Relaxed structures from a DFT study of NO adsorbed on Ir(111) precovered with 1.9 (MeCp) per nm²

They can include metastable forms and reference structures, such as a clean host or a free molecule. Learned potentials proposed many of the starting structures, and made any amorphous part.

A slab (C18H21Ir150NO), relaxed in rev-vdW-DF2 with the first 100 atoms held:
191
Lattice="13.643 0 0 -6.8215 11.8152 0 0 0 27.5" pbc="T T F"
Ir 1.364 0.788 6
Ir 4.093 0.788 6
Ir 6.821 0.788 6
Ir 9.55 0.788 6
Ir 12.279 0.788 6
Ir 0 3.151 6
Ir 2.729 3.151 6
Ir 5.457 3.151 6
Ir 8.186 3.151 6
Ir 10.914 3.151 6
Ir -1.364 5.514 6
Ir 1.364 5.514 6
Ir 4.093 5.514 6
Ir 6.822 5.514 6
Ir 9.55 5.514 6
Ir -2.729 7.877 6
Ir 0 7.877 6
Ir 2.729 7.877 6
Ir 5.457 7.877 6
Ir 8.186 7.877 6
Ir -4.093 10.24 6
Ir -1.364 10.24 6
Ir 1.364 10.24 6
Ir 4.093 10.24 6
Ir 6.822 10.24 6
Ir 0 0 8.228
Ir 2.729 0 8.228
Ir 5.457 0 8.228
Ir 8.186 0 8.228
Ir 10.914 0 8.228
Ir -1.364 2.363 8.228
Ir 1.364 2.363 8.228
Ir 4.093 2.363 8.228
Ir 6.822 2.363 8.228
Ir 9.55 2.363 8.228
Ir -2.729 4.726 8.228
Ir 0 4.726 8.228
Ir 2.729 4.726 8.228
Ir 5.457 4.726 8.228
Ir 8.186 4.726 8.228
Ir -4.093 7.089 8.228
Ir -1.364 7.089 8.228
Ir 1.364 7.089 8.228
Ir 4.093 7.089 8.228
Ir 6.821 7.089 8.228
Ir -5.457 9.452 8.228
Ir -2.729 9.452 8.228
Ir 0 9.452 8.228
Ir 2.729 9.452 8.228
Ir 5.457 9.452 8.228
Ir 0 1.575 10.456
Ir 2.729 1.575 10.456
Ir 5.457 1.575 10.456
Ir 8.186 1.575 10.456
Ir 10.914 1.575 10.456
Ir -1.364 3.938 10.456
Ir 1.364 3.938 10.456
Ir 4.093 3.938 10.456
Ir 6.822 3.938 10.456
Ir 9.55 3.938 10.456
Ir -2.729 6.301 10.456
Ir 0 6.301 10.456
Ir 2.729 6.301 10.456
Ir 5.457 6.301 10.456
Ir 8.186 6.301 10.456
Ir -4.093 8.665 10.456
Ir -1.364 8.665 10.456
Ir 1.364 8.665 10.456
Ir 4.093 8.665 10.456
Ir 6.821 8.665 10.456
Ir -5.457 11.027 10.456
Ir -2.729 11.027 10.456
Ir 0 11.027 10.456
Ir 2.729 11.027 10.456
Ir 5.457 11.027 10.456
Ir 1.364 0.788 12.684
Ir 4.093 0.788 12.684
Ir 6.821 0.788 12.684
Ir 9.55 0.788 12.684
Ir 12.279 0.788 12.684
Ir 0 3.151 12.684
Ir 2.729 3.151 12.684
Ir 5.457 3.151 12.684
Ir 8.186 3.151 12.684
Ir 10.914 3.151 12.684
Ir -1.364 5.514 12.684
Ir 1.364 5.514 12.684
Ir 4.093 5.514 12.684
Ir 6.822 5.514 12.684
Ir 9.55 5.514 12.684
Ir -2.729 7.877 12.684
Ir 0 7.877 12.684
Ir 2.729 7.877 12.684
Ir 5.457 7.877 12.684
Ir 8.186 7.877 12.684
Ir -4.093 10.24 12.684
Ir -1.364 10.24 12.684
Ir 1.364 10.24 12.684
Ir 4.093 10.24 12.684
Ir 6.822 10.24 12.684
Ir 2.723 0.002 14.912
Ir 10.899 -0.001 14.913
Ir -1.366 2.372 14.903
Ir 1.377 2.355 14.899
Ir 4.082 2.369 14.92
Ir 6.815 2.367 14.891
Ir 9.546 2.376 14.904
Ir -0.011 4.721 14.904
Ir 2.735 4.729 14.892
Ir 5.456 4.727 14.874
Ir 8.19 4.721 14.915
Ir 10.91 4.73 14.913
Ir -4.077 7.086 14.904
Ir -1.379 7.084 14.91
Ir 1.355 7.105 14.908
Ir 4.092 7.092 14.905
Ir 6.821 7.083 14.896
Ir 0.018 9.444 14.906
Ir -5.462 9.473 14.914
Ir -2.728 9.46 14.898
Ir 2.724 9.456 14.914
Ir 5.45 9.452 14.894
Ir -6.811 11.808 14.907
Ir -1.375 11.808 14.899
Ir 1.38 11.807 14.908
Ir -0.024 1.59 17.041
Ir 5.487 1.552 17.046
Ir 2.693 6.285 17.046
Ir 8.183 6.341 17.036
Ir -4.09 8.657 17.05
Ir -0.023 11.041 17.044
Ir 5.465 11.039 17.049
Ir 8.163 1.591 17.068
Ir 10.921 1.564 17.055
Ir 1.374 3.95 17.064
Ir 6.829 3.907 17.141
Ir 0.01 6.305 17.057
Ir -1.374 8.673 17.065
Ir 4.12 8.655 17.146
Ir 6.807 8.652 17.074
Ir -1.336 3.924 17.169
Ir 4.059 3.951 17.159
Ir 5.464 6.337 17.155
Ir -2.707 11.01 17.157
Ir 2.735 1.598 17.26
Ir 9.53 3.925 17.261
Ir -2.723 6.334 17.276
Ir 1.347 8.648 17.274
Ir -5.484 11.009 17.276
Ir 2.733 11.055 17.276
N 5.472 4.73 18.458
C -1.848 4.226 19.22
C 3.651 8.939 19.214
C -3.207 11.299 19.212
C 1.259 0.005 19.311
C 3.416 0.974 19.255
C 2.016 1.289 19.307
C 10.404 3.656 19.262
C 9.429 4.712 19.305
C -2.069 5.714 19.263
C 10.165 6.006 19.307
C 2.264 8.362 19.259
C 1.284 9.415 19.312
C 3.423 10.425 19.259
C -4.606 10.747 19.262
C 2.015 10.715 19.312
H 4.194 1.629 19.657
H 1.611 2.199 19.747
H 10.227 2.658 19.669
H 8.432 4.616 19.739
O 5.495 4.72 19.689
H -1.304 6.37 19.686
H 2.098 7.36 19.662
H -4.795 9.755 19.68
H 4.189 11.086 19.672
H -3.909 6.904 19.751
H 0.3 9.313 19.769
H 1.586 11.613 19.76
H -6.554 11.741 19.759
H 5.648 8.826 20.048
H -0.765 2.573 20.1
H 0.135 4.113 20.085
H 4.756 7.291 20.103
H -2.115 9.638 20.07
H -1.231 11.187 20.086
C -0.861 3.663 20.223
C 4.653 8.381 20.206
C -2.222 10.725 20.212
H 4.328 8.605 21.24
H -2.566 10.914 21.246
H -1.199 3.871 21.256

A slab (C18H21Ir150NO), relaxed in rev-vdW-DF2 with the first 100 atoms held:
191
Lattice="13.643 0 0 -6.8215 11.8152 0 0 0 27.5" pbc="T T F"
Ir 1.364 0.788 6
Ir 4.093 0.788 6
Ir 6.821 0.788 6
Ir 9.55 0.788 6
Ir 12.279 0.788 6
Ir 0 3.151 6
Ir 2.729 3.151 6
Ir 5.457 3.151 6
Ir 8.186 3.151 6
Ir 10.914 3.151 6
Ir -1.364 5.514 6
Ir 1.364 5.514 6
Ir 4.093 5.514 6
Ir 6.822 5.514 6
Ir 9.55 5.514 6
Ir -2.729 7.877 6
Ir 0 7.877 6
Ir 2.729 7.877 6
Ir 5.457 7.877 6
Ir 8.186 7.877 6
Ir -4.093 10.24 6
Ir -1.364 10.24 6
Ir 1.364 10.24 6
Ir 4.093 10.24 6
Ir 6.822 10.24 6
Ir 0 0 8.228
Ir 2.729 0 8.228
Ir 5.457 0 8.228
Ir 8.186 0 8.228
Ir 10.914 0 8.228
Ir -1.364 2.363 8.228
Ir 1.364 2.363 8.228
Ir 4.093 2.363 8.228
Ir 6.822 2.363 8.228
Ir 9.55 2.363 8.228
Ir -2.729 4.726 8.228
Ir 0 4.726 8.228
Ir 2.729 4.726 8.228
Ir 5.457 4.726 8.228
Ir 8.186 4.726 8.228
Ir -4.093 7.089 8.228
Ir -1.364 7.089 8.228
Ir 1.364 7.089 8.228
Ir 4.093 7.089 8.228
Ir 6.821 7.089 8.228
Ir -5.457 9.452 8.228
Ir -2.729 9.452 8.228
Ir 0 9.452 8.228
Ir 2.729 9.452 8.228
Ir 5.457 9.452 8.228
Ir 0 1.575 10.456
Ir 2.729 1.575 10.456
Ir 5.457 1.575 10.456
Ir 8.186 1.575 10.456
Ir 10.914 1.575 10.456
Ir -1.364 3.938 10.456
Ir 1.364 3.938 10.456
Ir 4.093 3.938 10.456
Ir 6.822 3.938 10.456
Ir 9.55 3.938 10.456
Ir -2.729 6.301 10.456
Ir 0 6.301 10.456
Ir 2.729 6.301 10.456
Ir 5.457 6.301 10.456
Ir 8.186 6.301 10.456
Ir -4.093 8.665 10.456
Ir -1.364 8.665 10.456
Ir 1.364 8.665 10.456
Ir 4.093 8.665 10.456
Ir 6.821 8.665 10.456
Ir -5.457 11.027 10.456
Ir -2.729 11.027 10.456
Ir 0 11.027 10.456
Ir 2.729 11.027 10.456
Ir 5.457 11.027 10.456
Ir 1.364 0.788 12.684
Ir 4.093 0.788 12.684
Ir 6.821 0.788 12.684
Ir 9.55 0.788 12.684
Ir 12.279 0.788 12.684
Ir 0 3.151 12.684
Ir 2.729 3.151 12.684
Ir 5.457 3.151 12.684
Ir 8.186 3.151 12.684
Ir 10.914 3.151 12.684
Ir -1.364 5.514 12.684
Ir 1.364 5.514 12.684
Ir 4.093 5.514 12.684
Ir 6.822 5.514 12.684
Ir 9.55 5.514 12.684
Ir -2.729 7.877 12.684
Ir 0 7.877 12.684
Ir 2.729 7.877 12.684
Ir 5.457 7.877 12.684
Ir 8.186 7.877 12.684
Ir -4.093 10.24 12.684
Ir -1.364 10.24 12.684
Ir 1.364 10.24 12.684
Ir 4.093 10.24 12.684
Ir 6.822 10.24 12.684
Ir -0.003 0.019 14.913
Ir 2.727 0.007 14.902
Ir 8.18 0.004 14.914
Ir 10.906 0.003 14.895
Ir -1.354 2.356 14.907
Ir 1.362 2.367 14.909
Ir 4.089 2.364 14.909
Ir 6.827 2.36 14.914
Ir 9.533 2.364 14.911
Ir -2.731 4.732 14.906
Ir 0.01 4.715 14.903
Ir 2.723 4.721 14.92
Ir 5.456 4.725 14.874
Ir 8.173 4.738 14.915
Ir -4.095 7.095 14.911
Ir -1.377 7.084 14.901
Ir 1.358 7.09 14.887
Ir 4.094 7.08 14.894
Ir 6.832 7.073 14.912
Ir -5.445 9.448 14.913
Ir -2.745 9.447 14.911
Ir -0.008 9.469 14.911
Ir 2.722 9.466 14.897
Ir 5.459 9.454 14.889
Ir -1.351 11.807 14.902
Ir 5.435 1.547 17.038
Ir 10.926 1.581 17.049
Ir -1.384 3.951 17.043
Ir 6.782 8.688 17.047
Ir 4.107 3.944 17.11
Ir 6.842 3.935 17.126
Ir 9.555 3.927 17.057
Ir 0.004 6.319 17.061
Ir 2.694 6.349 17.069
Ir 5.435 6.345 17.141
Ir 1.359 8.634 17.052
Ir -1.349 8.666 17.059
Ir 4.1 8.66 17.072
Ir -5.46 11.018 17.053
Ir -2.741 11.035 17.064
Ir 5.445 11.017 17.068
Ir 2.749 1.566 17.157
Ir -2.696 6.292 17.167
Ir 2.758 11.011 17.15
Ir -0.025 1.556 17.275
Ir 8.19 1.593 17.271
Ir 1.376 3.97 17.263
Ir 8.203 6.313 17.253
Ir -4.084 8.702 17.279
Ir -0.012 11.001 17.275
N 5.476 4.733 18.449
C 2.252 1.857 19.216
C -3.197 6.593 19.221
C 2.284 11.294 19.213
C 8.884 0.965 19.261
C 0.858 1.292 19.26
C 7.477 1.262 19.313
C -0.109 2.358 19.308
C 2.041 3.346 19.268
C 0.638 3.646 19.309
C 9.055 6.024 19.26
C 8.083 7.079 19.306
C -3.417 8.082 19.268
C -4.825 8.374 19.315
C 0.894 10.723 19.259
C -0.08 11.78 19.315
H 0.677 0.298 19.676
H 9.653 1.625 19.669
H 2.809 3.999 19.688
H 0.222 4.553 19.747
O 5.485 4.711 19.684
H 8.871 5.024 19.659
H 7.085 6.973 19.733
H -2.65 8.738 19.686
H 0.724 9.723 19.666
H 7.052 2.166 19.756
H -1.099 2.269 19.756
H -5.256 9.272 19.76
H -1.065 11.684 19.769
H 4.279 11.178 20.05
H 3.368 0.205 20.061
H 4.229 1.77 20.089
H -2.121 4.937 20.102
H -1.214 6.473 20.084
H 3.399 9.636 20.056
C 3.246 1.289 20.209
C -2.211 6.027 20.223
C 3.288 10.722 20.195
H 2.9 1.466 21.246
H 2.96 10.913 21.234
H -2.547 6.236 21.256

A slab (C18H21Ir150NO), relaxed in rev-vdW-DF2 with the first 100 atoms held:
191
Lattice="13.643 0 0 -6.8215 11.8152 0 0 0 27.5" pbc="T T F"
Ir 1.364 0.788 6
Ir 4.093 0.788 6
Ir 6.821 0.788 6
Ir 9.55 0.788 6
Ir 12.279 0.788 6
Ir 0 3.151 6
Ir 2.729 3.151 6
Ir 5.457 3.151 6
Ir 8.186 3.151 6
Ir 10.914 3.151 6
Ir -1.364 5.514 6
Ir 1.364 5.514 6
Ir 4.093 5.514 6
Ir 6.822 5.514 6
Ir 9.55 5.514 6
Ir -2.729 7.877 6
Ir 0 7.877 6
Ir 2.729 7.877 6
Ir 5.457 7.877 6
Ir 8.186 7.877 6
Ir -4.093 10.24 6
Ir -1.364 10.24 6
Ir 1.364 10.24 6
Ir 4.093 10.24 6
Ir 6.822 10.24 6
Ir 0 0 8.228
Ir 2.729 0 8.228
Ir 5.457 0 8.228
Ir 8.186 0 8.228
Ir 10.914 0 8.228
Ir -1.364 2.363 8.228
Ir 1.364 2.363 8.228
Ir 4.093 2.363 8.228
Ir 6.822 2.363 8.228
Ir 9.55 2.363 8.228
Ir -2.729 4.726 8.228
Ir 0 4.726 8.228
Ir 2.729 4.726 8.228
Ir 5.457 4.726 8.228
Ir 8.186 4.726 8.228
Ir -4.093 7.089 8.228
Ir -1.364 7.089 8.228
Ir 1.364 7.089 8.228
Ir 4.093 7.089 8.228
Ir 6.821 7.089 8.228
Ir -5.457 9.452 8.228
Ir -2.729 9.452 8.228
Ir 0 9.452 8.228
Ir 2.729 9.452 8.228
Ir 5.457 9.452 8.228
Ir 0 1.575 10.456
Ir 2.729 1.575 10.456
Ir 5.457 1.575 10.456
Ir 8.186 1.575 10.456
Ir 10.914 1.575 10.456
Ir -1.364 3.938 10.456
Ir 1.364 3.938 10.456
Ir 4.093 3.938 10.456
Ir 6.822 3.938 10.456
Ir 9.55 3.938 10.456
Ir -2.729 6.301 10.456
Ir 0 6.301 10.456
Ir 2.729 6.301 10.456
Ir 5.457 6.301 10.456
Ir 8.186 6.301 10.456
Ir -4.093 8.665 10.456
Ir -1.364 8.665 10.456
Ir 1.364 8.665 10.456
Ir 4.093 8.665 10.456
Ir 6.821 8.665 10.456
Ir -5.457 11.027 10.456
Ir -2.729 11.027 10.456
Ir 0 11.027 10.456
Ir 2.729 11.027 10.456
Ir 5.457 11.027 10.456
Ir 1.364 0.788 12.684
Ir 4.093 0.788 12.684
Ir 6.821 0.788 12.684
Ir 9.55 0.788 12.684
Ir 12.279 0.788 12.684
Ir 0 3.151 12.684
Ir 2.729 3.151 12.684
Ir 5.457 3.151 12.684
Ir 8.186 3.151 12.684
Ir 10.914 3.151 12.684
Ir -1.364 5.514 12.684
Ir 1.364 5.514 12.684
Ir 4.093 5.514 12.684
Ir 6.822 5.514 12.684
Ir 9.55 5.514 12.684
Ir -2.729 7.877 12.684
Ir 0 7.877 12.684
Ir 2.729 7.877 12.684
Ir 5.457 7.877 12.684
Ir 8.186 7.877 12.684
Ir -4.093 10.24 12.684
Ir -1.364 10.24 12.684
Ir 1.364 10.24 12.684
Ir 4.093 10.24 12.684
Ir 6.822 10.24 12.684
Ir 8.188 0.002 14.914
Ir -1.371 2.378 14.916
Ir 1.367 2.369 14.893
Ir 4.1 2.366 14.895
Ir 6.833 2.366 14.925
Ir 9.542 2.358 14.895
Ir -2.714 4.717 14.907
Ir -0.003 4.728 14.912
Ir 2.727 4.724 14.907
Ir 5.456 4.727 14.874
Ir 8.18 4.729 14.892
Ir -4.091 7.102 14.901
Ir -1.348 7.079 14.905
Ir 1.345 7.089 14.911
Ir 4.093 7.082 14.892
Ir 6.812 7.098 14.92
Ir -2.737 9.447 14.9
Ir 5.467 9.447 14.895
Ir -5.461 9.456 14.913
Ir 0.004 9.459 14.898
Ir 2.733 9.473 14.917
Ir -6.808 11.81 14.907
Ir -4.112 11.809 14.915
Ir -1.357 11.807 14.901
Ir 4.082 11.809 14.906
Ir -0.002 1.563 17.047
Ir 5.425 1.553 17.047
Ir 10.933 1.579 17.045
Ir -2.75 6.315 17.043
Ir 2.726 6.336 17.046
Ir 8.222 6.287 17.047
Ir 5.444 11.035 17.037
Ir 2.737 1.593 17.078
Ir 1.387 3.92 17.147
Ir 9.526 3.953 17.062
Ir 4.094 8.643 17.064
Ir -1.367 8.676 17.064
Ir 1.362 8.653 17.059
Ir -2.709 11.033 17.055
Ir 4.066 3.917 17.155
Ir 6.854 3.943 17.157
Ir 5.43 6.325 17.156
Ir -4.068 8.65 17.163
Ir -0.03 11.011 17.165
Ir 8.173 1.597 17.254
Ir -1.385 3.92 17.272
Ir 0.006 6.328 17.275
Ir 6.804 8.648 17.258
Ir 2.747 11.004 17.276
Ir -5.448 11.059 17.278
N 5.459 4.719 18.461
C 0.902 4.19 19.215
C -4.599 8.924 19.216
C 0.486 11.315 19.218
C 9.666 0.011 19.307
C 7.512 0.99 19.255
C 8.915 1.297 19.301
C -0.497 3.639 19.258
C -1.456 4.71 19.308
C 0.703 5.679 19.261
C -0.7 5.996 19.311
C 7.643 8.375 19.253
C 6.69 9.45 19.302
C -4.794 10.416 19.265
C -6.197 10.733 19.31
C 1.883 10.757 19.264
H 6.74 1.65 19.661
H 9.328 2.209 19.733
H -0.682 2.644 19.67
O 5.47 4.714 19.691
H 1.483 6.326 19.669
H 7.446 7.381 19.663
H 5.692 9.362 19.734
H 2.066 9.765 19.685
H -4.02 11.063 19.683
H -2.448 4.63 19.757
H -1.11 6.897 19.767
H -6.608 11.638 19.759
H 3.838 11.746 19.75
H 1.996 2.519 20.056
H 2.883 4.057 20.102
H -3.578 7.234 20.095
H -2.628 8.744 20.098
H -0.566 9.654 20.114
H -1.492 11.175 20.091
C 1.887 3.605 20.208
C -3.637 8.326 20.224
C -0.488 10.746 20.229
H 1.532 3.78 21.242
H -3.977 8.538 21.255
H -0.15 10.967 21.26

A slab (C18H21Ir150NO), relaxed in rev-vdW-DF2 with the first 100 atoms held:
191
Lattice="13.643 0 0 -6.8215 11.8152 0 0 0 27.5" pbc="T T F"
Ir 1.364 0.788 6
Ir 4.093 0.788 6
Ir 6.821 0.788 6
Ir 9.55 0.788 6
Ir 12.279 0.788 6
Ir 0 3.151 6
Ir 2.729 3.151 6
Ir 5.457 3.151 6
Ir 8.186 3.151 6
Ir 10.914 3.151 6
Ir -1.364 5.514 6
Ir 1.364 5.514 6
Ir 4.093 5.514 6
Ir 6.822 5.514 6
Ir 9.55 5.514 6
Ir -2.729 7.877 6
Ir 0 7.877 6
Ir 2.729 7.877 6
Ir 5.457 7.877 6
Ir 8.186 7.877 6
Ir -4.093 10.24 6
Ir -1.364 10.24 6
Ir 1.364 10.24 6
Ir 4.093 10.24 6
Ir 6.822 10.24 6
Ir 0 0 8.228
Ir 2.729 0 8.228
Ir 5.457 0 8.228
Ir 8.186 0 8.228
Ir 10.914 0 8.228
Ir -1.364 2.363 8.228
Ir 1.364 2.363 8.228
Ir 4.093 2.363 8.228
Ir 6.822 2.363 8.228
Ir 9.55 2.363 8.228
Ir -2.729 4.726 8.228
Ir 0 4.726 8.228
Ir 2.729 4.726 8.228
Ir 5.457 4.726 8.228
Ir 8.186 4.726 8.228
Ir -4.093 7.089 8.228
Ir -1.364 7.089 8.228
Ir 1.364 7.089 8.228
Ir 4.093 7.089 8.228
Ir 6.821 7.089 8.228
Ir -5.457 9.452 8.228
Ir -2.729 9.452 8.228
Ir 0 9.452 8.228
Ir 2.729 9.452 8.228
Ir 5.457 9.452 8.228
Ir 0 1.575 10.456
Ir 2.729 1.575 10.456
Ir 5.457 1.575 10.456
Ir 8.186 1.575 10.456
Ir 10.914 1.575 10.456
Ir -1.364 3.938 10.456
Ir 1.364 3.938 10.456
Ir 4.093 3.938 10.456
Ir 6.822 3.938 10.456
Ir 9.55 3.938 10.456
Ir -2.729 6.301 10.456
Ir 0 6.301 10.456
Ir 2.729 6.301 10.456
Ir 5.457 6.301 10.456
Ir 8.186 6.301 10.456
Ir -4.093 8.665 10.456
Ir -1.364 8.665 10.456
Ir 1.364 8.665 10.456
Ir 4.093 8.665 10.456
Ir 6.821 8.665 10.456
Ir -5.457 11.027 10.456
Ir -2.729 11.027 10.456
Ir 0 11.027 10.456
Ir 2.729 11.027 10.456
Ir 5.457 11.027 10.456
Ir 1.364 0.788 12.684
Ir 4.093 0.788 12.684
Ir 6.821 0.788 12.684
Ir 9.55 0.788 12.684
Ir 12.279 0.788 12.684
Ir 0 3.151 12.684
Ir 2.729 3.151 12.684
Ir 5.457 3.151 12.684
Ir 8.186 3.151 12.684
Ir 10.914 3.151 12.684
Ir -1.364 5.514 12.684
Ir 1.364 5.514 12.684
Ir 4.093 5.514 12.684
Ir 6.822 5.514 12.684
Ir 9.55 5.514 12.684
Ir -2.729 7.877 12.684
Ir 0 7.877 12.684
Ir 2.729 7.877 12.684
Ir 5.457 7.877 12.684
Ir 8.186 7.877 12.684
Ir -4.093 10.24 12.684
Ir -1.364 10.24 12.684
Ir 1.364 10.24 12.684
Ir 4.093 10.24 12.684
Ir 6.822 10.24 12.684
Ir 13.632 -0.001 14.91
Ir -1.362 2.381 14.911
Ir 1.363 2.372 14.901
Ir 4.095 2.355 14.895
Ir 6.814 2.353 14.898
Ir 9.554 2.36 14.885
Ir -2.72 4.727 14.915
Ir -0.006 4.731 14.913
Ir 2.719 4.723 14.903
Ir 5.456 4.723 14.885
Ir 8.192 4.734 14.899
Ir -4.092 7.091 14.874
Ir -1.361 7.087 14.919
Ir 1.353 7.086 14.911
Ir 4.086 7.107 14.92
Ir 6.828 7.099 14.908
Ir 2.745 9.445 14.903
Ir 8.183 9.445 14.902
Ir -2.729 9.458 14.911
Ir 0 9.464 14.897
Ir 5.447 9.457 14.907
Ir -4.086 11.801 14.912
Ir -1.364 11.811 14.917
Ir 1.348 11.795 14.92
Ir 4.11 11.805 14.906
Ir 0.005 1.572 17.048
Ir 2.711 1.599 17.049
Ir 8.21 1.591 17.047
Ir 5.457 6.257 17.049
Ir -1.328 8.68 17.035
Ir 2.717 11.037 17.049
Ir 10.893 1.586 17.063
Ir 4.096 3.936 17.067
Ir 6.818 3.949 17.085
Ir 9.53 3.887 17.063
Ir -2.756 6.314 17.093
Ir 2.739 6.302 17.057
Ir -4.112 8.69 17.125
Ir 1.37 8.672 17.06
Ir 6.798 8.667 17.12
Ir -5.447 11.04 17.052
Ir 5.463 1.608 17.155
Ir 1.386 3.92 17.176
Ir 8.147 6.267 17.159
Ir -1.388 3.917 17.297
Ir 0.006 6.334 17.255
Ir 4.076 8.636 17.316
Ir -2.758 11.033 17.264
Ir 0.033 11.043 17.315
Ir 5.458 11.057 17.271
N 9.524 7.114 18.451
C 5.444 1.004 19.203
C 0.84 4.259 19.209
C 6.35 8.949 19.185
C 4.244 0.114 19.267
C 6.627 0.081 19.335
C -0.552 3.699 19.333
C -1.493 4.79 19.317
C 0.667 5.744 19.265
C -0.734 6.069 19.296
C 4.966 8.379 19.334
C 4.019 9.466 19.337
C 6.175 10.43 19.26
C -0.673 10.536 19.329
C -2.161 10.553 19.307
C 4.772 10.751 19.313
H 3.288 0.47 19.654
H 8.235 1.484 19.727
H -0.143 1.61 19.725
H 5.409 6.287 19.708
H 1.448 6.394 19.662
H -1.153 6.98 19.725
O -4.077 7.133 19.685
H -2.753 9.741 19.734
H 6.963 11.076 19.65
H 5.443 1.896 19.843
H -2.491 4.733 19.757
H 7.143 8.496 19.795
H 3.035 9.392 19.806
H -0.121 9.71 19.784
H 4.367 11.659 19.762
H 1.606 3.819 19.863
H 11.812 2.105 20.033
C 7.838 0.526 20.107
C -0.783 2.429 20.1
H 3.726 6.755 20.055
C 4.768 7.099 20.095
H 1.822 11.596 20.059
H 7.552 0.674 21.165
H -0.527 2.599 21.163
H 5.05 7.27 21.151
